Relaxed structures from a DFT study of an adlayer of PF3 on Mo/N-terminated β-Mo2N(001)

They can include metastable forms and reference structures, such as a clean host or a free molecule. Learned potentials proposed many of the starting structures, and made any amorphous part.

A slab (F21Mo72N36P7), relaxed in rev-vdW-DF2 with the first 72 atoms held:
136
Lattice="12.0037 0 0 -3.0009 9.0027 0 0 0 27.5" pbc="T T F"
Mo 1.511 1.5 6
Mo 7.512 1.5 6
Mo -1.49 4.501 6
Mo 4.511 4.501 6
Mo 1.51 7.502 6
Mo 7.512 7.502 6
N 0.01 0 6.094
N 6.012 0 6.094
N 3.011 3.001 6.094
N 9.013 3.001 6.094
N 0.01 6.002 6.094
N 6.012 6.002 6.094
Mo 4.511 1.5 6.189
Mo 10.513 1.5 6.189
Mo 1.511 4.501 6.189
Mo 7.512 4.501 6.189
Mo -1.49 7.502 6.189
Mo 4.511 7.502 6.189
Mo 3.011 0 7.997
Mo 9.013 0 7.997
Mo 0.01 3.001 7.997
Mo 6.012 3.001 7.997
Mo 3.011 6.002 7.997
Mo 9.013 6.002 7.997
N 1.511 1.5 8.091
N 7.512 1.5 8.091
N -1.49 4.501 8.091
N 4.511 4.501 8.091
N 1.51 7.502 8.091
N 7.512 7.502 8.091
Mo 0.01 0 8.185
Mo 6.012 0 8.185
Mo 3.011 3.001 8.185
Mo 9.013 3.001 8.185
Mo 0.01 6.002 8.185
Mo 6.012 6.002 8.185
Mo 4.511 1.5 9.993
Mo 10.513 1.5 9.993
Mo 1.511 4.501 9.993
Mo 7.512 4.501 9.993
Mo -1.49 7.502 9.993
Mo 4.511 7.502 9.993
N 3.011 0 10.088
N 9.013 0 10.088
N 0.01 3.001 10.088
N 6.012 3.001 10.088
N 3.011 6.002 10.088
N 9.013 6.002 10.088
Mo 1.511 1.5 10.182
Mo 7.512 1.5 10.182
Mo -1.49 4.501 10.182
Mo 4.511 4.501 10.182
Mo 1.51 7.502 10.182
Mo 7.512 7.502 10.182
Mo 0.01 0 11.99
Mo 6.012 0 11.99
Mo 3.011 3.001 11.99
Mo 9.013 3.001 11.99
Mo 0.01 6.002 11.99
Mo 6.012 6.002 11.99
N 4.511 1.5 12.084
N 10.513 1.5 12.084
N 1.511 4.501 12.084
N 7.512 4.501 12.084
N -1.49 7.502 12.084
N 4.511 7.502 12.084
Mo 3.011 0 12.178
Mo 9.013 0 12.178
Mo 0.01 3.001 12.178
Mo 6.012 3.001 12.178
Mo 3.011 6.002 12.178
Mo 9.013 6.002 12.178
N 3.01 2.991 14.016
N 9.004 2.996 14.018
N 0.008 5.986 14.037
N -2.992 8.994 14.033
N 3.013 8.996 14.034
Mo 1.489 1.503 14.089
Mo 7.516 1.517 14.14
Mo 10.488 4.485 14.111
N 6.012 6.001 14.05
Mo 1.522 7.483 14.131
Mo 4.528 1.519 14.225
Mo 10.518 1.492 14.242
Mo 1.548 4.532 14.23
Mo 4.489 4.514 14.154
Mo -1.501 7.477 14.228
Mo 4.49 7.491 14.238
Mo 7.505 7.513 14.153
Mo 7.506 4.482 14.255
Mo 5.99 0.003 16.046
Mo 3.055 0.051 16.031
Mo 0.035 3.012 16.029
Mo 3.025 3.01 16.021
Mo 0.018 5.994 16.034
Mo 9.051 6.007 16.041
Mo 9.013 8.951 16.043
Mo 9.086 2.91 16.139
Mo 6.042 3.037 16.063
Mo 3.019 6.015 16.074
Mo 6.006 6 16.051
Mo 5.972 8.975 16.08
N 1.51 1.463 16.154
N 7.467 1.496 16.234
N -1.487 4.508 16.206
N 4.486 4.519 16.24
N 1.5 7.483 16.223
N 7.503 7.483 16.231
P 0.81 2.858 18.241
F 2.433 3.257 18.188
F 5.336 0.199 18.296
P 3.696 0.355 18.282
P 9.328 6.668 18.306
P 5.76 8.306 18.328
F 9.232 8.303 18.386
P 9.52 2.669 18.472
P 6.051 3.419 18.456
F 5.671 6.668 18.485
F 0.935 5.988 18.599
P 2.537 6.007 18.631
F 1.132 1.497 18.978
F 4.825 4.225 19.016
F 10.684 1.79 19.124
F 7.153 4.334 19.12
F -1.347 6.502 19.115
F 3.696 1.589 19.255
F 9.891 3.99 19.266
F 4.567 8.696 19.259
F 8.46 2.089 19.485
F 0.491 3.668 19.548
F 8.387 6.431 19.545
F 0.39 8.344 19.453
F 6.852 8.431 19.461
F 6.061 2.311 19.57
F 2.71 7.224 19.602
F 2.719 4.983 19.811

A slab (F21Mo72N36P7), relaxed in rev-vdW-DF2 with the first 72 atoms held:
136
Lattice="12.0037 0 0 -3.0009 9.0027 0 0 0 27.5" pbc="T T F"
Mo 1.511 1.5 6
Mo 7.512 1.5 6
Mo -1.49 4.501 6
Mo 4.511 4.501 6
Mo 1.51 7.502 6
Mo 7.512 7.502 6
N 0.01 0 6.094
N 6.012 0 6.094
N 3.011 3.001 6.094
N 9.013 3.001 6.094
N 0.01 6.002 6.094
N 6.012 6.002 6.094
Mo 4.511 1.5 6.189
Mo 10.513 1.5 6.189
Mo 1.511 4.501 6.189
Mo 7.512 4.501 6.189
Mo -1.49 7.502 6.189
Mo 4.511 7.502 6.189
Mo 3.011 0 7.997
Mo 9.013 0 7.997
Mo 0.01 3.001 7.997
Mo 6.012 3.001 7.997
Mo 3.011 6.002 7.997
Mo 9.013 6.002 7.997
N 1.511 1.5 8.091
N 7.512 1.5 8.091
N -1.49 4.501 8.091
N 4.511 4.501 8.091
N 1.51 7.502 8.091
N 7.512 7.502 8.091
Mo 0.01 0 8.185
Mo 6.012 0 8.185
Mo 3.011 3.001 8.185
Mo 9.013 3.001 8.185
Mo 0.01 6.002 8.185
Mo 6.012 6.002 8.185
Mo 4.511 1.5 9.993
Mo 10.513 1.5 9.993
Mo 1.511 4.501 9.993
Mo 7.512 4.501 9.993
Mo -1.49 7.502 9.993
Mo 4.511 7.502 9.993
N 3.011 0 10.088
N 9.013 0 10.088
N 0.01 3.001 10.088
N 6.012 3.001 10.088
N 3.011 6.002 10.088
N 9.013 6.002 10.088
Mo 1.511 1.5 10.182
Mo 7.512 1.5 10.182
Mo -1.49 4.501 10.182
Mo 4.511 4.501 10.182
Mo 1.51 7.502 10.182
Mo 7.512 7.502 10.182
Mo 0.01 0 11.99
Mo 6.012 0 11.99
Mo 3.011 3.001 11.99
Mo 9.013 3.001 11.99
Mo 0.01 6.002 11.99
Mo 6.012 6.002 11.99
N 4.511 1.5 12.084
N 10.513 1.5 12.084
N 1.511 4.501 12.084
N 7.512 4.501 12.084
N -1.49 7.502 12.084
N 4.511 7.502 12.084
Mo 3.011 0 12.178
Mo 9.013 0 12.178
Mo 0.01 3.001 12.178
Mo 6.012 3.001 12.178
Mo 3.011 6.002 12.178
Mo 9.013 6.002 12.178
N 3.007 3.012 14.028
N 9.012 2.99 14.028
N 0.02 6.013 14.011
N 6.014 6.01 14.027
N -2.971 9.001 14.043
N 3.012 8.993 14.01
Mo 1.5 1.525 14.13
Mo 7.53 1.473 14.139
Mo 4.51 4.505 14.099
Mo 1.534 7.526 14.087
Mo 4.539 1.52 14.232
Mo 1.492 4.464 14.232
Mo 10.494 4.505 14.152
Mo -1.533 7.47 14.242
Mo 7.522 7.508 14.182
Mo 10.537 1.522 14.273
Mo 7.556 4.548 14.268
Mo 4.556 7.543 14.271
Mo 6.033 2.997 15.909
Mo 0.002 2.981 15.971
Mo 0.057 6.005 16.017
Mo 8.997 6.012 15.982
Mo 5.981 8.989 15.976
Mo 6.042 0.043 16.104
Mo 3.171 2.911 16.135
Mo 9.072 3.104 16.124
Mo 2.926 5.926 16.098
Mo 6.064 6.012 16.127
Mo -0.064 8.946 16.051
Mo 11.944 0.077 16.167
N 1.504 1.575 16.21
N 7.587 1.573 16.223
N 4.572 4.537 16.164
N -1.42 4.582 16.241
N 1.528 7.558 16.162
N 7.535 7.519 16.285
F 5.797 3.145 18.123
P 2.005 5.412 18.194
F 0.39 5.881 18.232
P 4.196 2.754 18.307
F 5.35 8.637 18.312
P 6.792 0.118 18.391
P 9.333 3.876 18.426
P -0.378 8.558 18.378
P 11.467 0.742 18.467
F 9.026 5.482 18.457
P 6.181 6.062 18.625
F 1.607 3.969 18.723
F 0.202 2.09 18.807
F 10.029 1.226 18.945
F -1.235 4.063 19.039
F -1.361 7.477 18.982
F 7.192 1.447 19.134
F 7.137 7.161 19.216
F 0.878 8.124 19.23
F 2.18 0.738 19.339
F 4.514 1.584 19.32
F 4.032 3.836 19.468
F 4.886 6.363 19.461
F 6.658 4.905 19.577
F 2.289 5.972 19.645
F 3.378 8.344 19.679
F 8.642 3.468 19.768
F 8.749 8.997 19.829

A slab (F21Mo72N36P7), relaxed in rev-vdW-DF2 with the first 72 atoms held:
136
Lattice="12.0037 0 0 -3.0009 9.0027 0 0 0 27.5" pbc="T T F"
Mo 1.511 1.5 6
Mo 7.512 1.5 6
Mo -1.49 4.501 6
Mo 4.511 4.501 6
Mo 1.51 7.502 6
Mo 7.512 7.502 6
N 0.01 0 6.094
N 6.012 0 6.094
N 3.011 3.001 6.094
N 9.013 3.001 6.094
N 0.01 6.002 6.094
N 6.012 6.002 6.094
Mo 4.511 1.5 6.189
Mo 10.513 1.5 6.189
Mo 1.511 4.501 6.189
Mo 7.512 4.501 6.189
Mo -1.49 7.502 6.189
Mo 4.511 7.502 6.189
Mo 3.011 0 7.997
Mo 9.013 0 7.997
Mo 0.01 3.001 7.997
Mo 6.012 3.001 7.997
Mo 3.011 6.002 7.997
Mo 9.013 6.002 7.997
N 1.511 1.5 8.091
N 7.512 1.5 8.091
N -1.49 4.501 8.091
N 4.511 4.501 8.091
N 1.51 7.502 8.091
N 7.512 7.502 8.091
Mo 0.01 0 8.185
Mo 6.012 0 8.185
Mo 3.011 3.001 8.185
Mo 9.013 3.001 8.185
Mo 0.01 6.002 8.185
Mo 6.012 6.002 8.185
Mo 4.511 1.5 9.993
Mo 10.513 1.5 9.993
Mo 1.511 4.501 9.993
Mo 7.512 4.501 9.993
Mo -1.49 7.502 9.993
Mo 4.511 7.502 9.993
N 3.011 0 10.088
N 9.013 0 10.088
N 0.01 3.001 10.088
N 6.012 3.001 10.088
N 3.011 6.002 10.088
N 9.013 6.002 10.088
Mo 1.511 1.5 10.182
Mo 7.512 1.5 10.182
Mo -1.49 4.501 10.182
Mo 4.511 4.501 10.182
Mo 1.51 7.502 10.182
Mo 7.512 7.502 10.182
Mo 0.01 0 11.99
Mo 6.012 0 11.99
Mo 3.011 3.001 11.99
Mo 9.013 3.001 11.99
Mo 0.01 6.002 11.99
Mo 6.012 6.002 11.99
N 4.511 1.5 12.084
N 10.513 1.5 12.084
N 1.511 4.501 12.084
N 7.512 4.501 12.084
N -1.49 7.502 12.084
N 4.511 7.502 12.084
Mo 3.011 0 12.178
Mo 9.013 0 12.178
Mo 0.01 3.001 12.178
Mo 6.012 3.001 12.178
Mo 3.011 6.002 12.178
Mo 9.013 6.002 12.178
N 0.033 0.01 14.018
N 3.004 3.005 14.024
N 9.024 2.987 14.031
N 0.016 6.007 14.027
N 6.015 6.004 14.036
N 3.008 9 14.016
Mo 1.528 1.535 14.108
Mo 7.521 1.482 14.146
Mo -1.494 4.516 14.139
Mo 4.503 4.504 14.134
Mo 1.538 7.486 14.101
Mo 4.54 1.53 14.247
Mo 10.488 1.48 14.24
Mo -1.517 7.453 14.228
Mo 7.498 7.505 14.161
Mo 1.571 4.536 14.255
Mo 7.559 4.548 14.256
Mo 4.532 7.527 14.279
Mo 6.027 3.034 15.936
Mo 0.002 0.006 16.022
Mo 8.981 0.003 15.965
Mo 3.011 6.006 15.981
Mo 8.999 6.015 15.957
Mo -0.058 8.923 16.015
Mo 6.042 0.071 16.111
Mo -0.076 2.868 16.127
Mo 3.166 2.939 16.126
Mo 9.026 3.126 16.136
Mo 0.15 5.928 16.142
Mo 6.084 6.062 16.134
N 1.551 1.521 16.185
N 7.57 1.587 16.232
N -1.453 4.602 16.215
N 4.56 4.586 16.208
N 1.574 7.552 16.169
N 7.543 7.566 16.271
P -0.544 1.85 18.244
F 5.739 3.268 18.176
F 11.868 0.225 18.271
P 1.063 5.415 18.287
P -0.371 8.561 18.336
F 5.366 8.821 18.349
P 6.775 0.21 18.4
P 4.14 2.891 18.352
P 9.18 4.008 18.379
F 8.906 5.627 18.384
F 2.566 6.061 18.378
F 1.489 3.949 18.71
P 6.175 6.218 18.657
F 10.032 1.531 18.889
F -1.346 7.502 18.994
F -1.395 4.247 19.062
F 2.149 0.772 19.233
F 7.101 1.552 19.156
F 7.125 7.327 19.24
F 0.905 8.197 19.189
F 4.427 1.736 19.387
F 4.854 6.537 19.439
F 3.931 4.006 19.457
F 0.098 2.119 19.67
F 8.486 3.617 19.723
F 6.596 5.08 19.656
F 3.356 8.423 19.683
F 0.642 5.784 19.768

A slab (F24Mo72N36P8), relaxed in rev-vdW-DF2 with the first 72 atoms held:
140
Lattice="12.0037 0 0 -3.0009 9.0027 0 0 0 27.5" pbc="T T F"
Mo 1.511 1.5 6
Mo 7.512 1.5 6
Mo -1.49 4.501 6
Mo 4.511 4.501 6
Mo 1.51 7.502 6
Mo 7.512 7.502 6
N 0.01 0 6.094
N 6.012 0 6.094
N 3.011 3.001 6.094
N 9.013 3.001 6.094
N 0.01 6.002 6.094
N 6.012 6.002 6.094
Mo 4.511 1.5 6.189
Mo 10.513 1.5 6.189
Mo 1.511 4.501 6.189
Mo 7.512 4.501 6.189
Mo -1.49 7.502 6.189
Mo 4.511 7.502 6.189
Mo 3.011 0 7.997
Mo 9.013 0 7.997
Mo 0.01 3.001 7.997
Mo 6.012 3.001 7.997
Mo 3.011 6.002 7.997
Mo 9.013 6.002 7.997
N 1.511 1.5 8.091
N 7.512 1.5 8.091
N -1.49 4.501 8.091
N 4.511 4.501 8.091
N 1.51 7.502 8.091
N 7.512 7.502 8.091
Mo 0.01 0 8.185
Mo 6.012 0 8.185
Mo 3.011 3.001 8.185
Mo 9.013 3.001 8.185
Mo 0.01 6.002 8.185
Mo 6.012 6.002 8.185
Mo 4.511 1.5 9.993
Mo 10.513 1.5 9.993
Mo 1.511 4.501 9.993
Mo 7.512 4.501 9.993
Mo -1.49 7.502 9.993
Mo 4.511 7.502 9.993
N 3.011 0 10.088
N 9.013 0 10.088
N 0.01 3.001 10.088
N 6.012 3.001 10.088
N 3.011 6.002 10.088
N 9.013 6.002 10.088
Mo 1.511 1.5 10.182
Mo 7.512 1.5 10.182
Mo -1.49 4.501 10.182
Mo 4.511 4.501 10.182
Mo 1.51 7.502 10.182
Mo 7.512 7.502 10.182
Mo 0.01 0 11.99
Mo 6.012 0 11.99
Mo 3.011 3.001 11.99
Mo 9.013 3.001 11.99
Mo 0.01 6.002 11.99
Mo 6.012 6.002 11.99
N 4.511 1.5 12.084
N 10.513 1.5 12.084
N 1.511 4.501 12.084
N 7.512 4.501 12.084
N -1.49 7.502 12.084
N 4.511 7.502 12.084
Mo 3.011 0 12.178
Mo 9.013 0 12.178
Mo 0.01 3.001 12.178
Mo 6.012 3.001 12.178
Mo 3.011 6.002 12.178
Mo 9.013 6.002 12.178
N 0.016 0.004 13.991
N 6.016 0.003 13.997
Mo 1.498 1.502 14.064
Mo 7.503 1.503 14.068
N 3.018 3.003 14.082
N 9.021 3.003 14.074
N 0.013 6.005 14.056
N 6.013 6.005 14.055
Mo 1.518 7.524 14.142
Mo 7.521 7.525 14.134
Mo 1.547 4.519 14.218
Mo 4.49 4.501 14.188
Mo 7.549 4.52 14.217
Mo 10.493 4.501 14.182
Mo -1.431 7.542 14.223
Mo 4.569 7.542 14.222
Mo 4.503 1.452 14.256
Mo 10.506 1.455 14.259
Mo 3.009 0.014 15.964
Mo 9.005 0.003 15.959
Mo 8.951 5.957 16.045
N 1.499 1.439 16.122
N 7.509 1.441 16.126
Mo 0.054 2.987 16.127
Mo 6.061 2.986 16.124
Mo 0.051 5.909 16.078
Mo 6.043 5.904 16.078
Mo 2.952 5.958 16.052
Mo -2.964 8.905 16.075
Mo 3.043 8.899 16.083
Mo 2.993 3.022 16.186
Mo 8.991 3.033 16.184
N 7.45 7.528 16.237
N -1.509 4.524 16.288
N 4.492 4.516 16.297
N 1.45 7.533 16.251
P 1.539 4.604 17.453
P 7.536 4.614 17.451
F 3.258 2.268 17.952
F 9.243 2.387 17.981
F -0.219 2.529 18.001
F 5.813 2.525 18
P 3.229 8.81 18.56
P 9.014 8.793 18.553
F 1.484 4.41 19.046
F 7.51 4.383 19.034
F 10.68 0.198 19.249
F 7.513 0.426 19.198
F 9.15 7.343 19.158
F 3.289 7.364 19.189
F 1.071 0.529 19.419
F 5.127 0.392 19.497
F 0.18 7.21 19.913
F 6.285 6.748 20.323
P 4.255 3.954 20.358
P 10.246 3.964 20.511
F 10.063 2.428 20.869
F 3.268 2.822 20.872
F 5.572 3.418 21.08
F -0.466 4.226 21.424
F 9.159 4.537 21.533
F 3.869 5.066 21.455
P 0.288 7.334 21.518
F 0.274 8.92 21.602
F -1.258 7.106 21.825
P 6.406 6.976 21.911
F 7.657 7.96 21.876
F 5.267 8.086 22.024
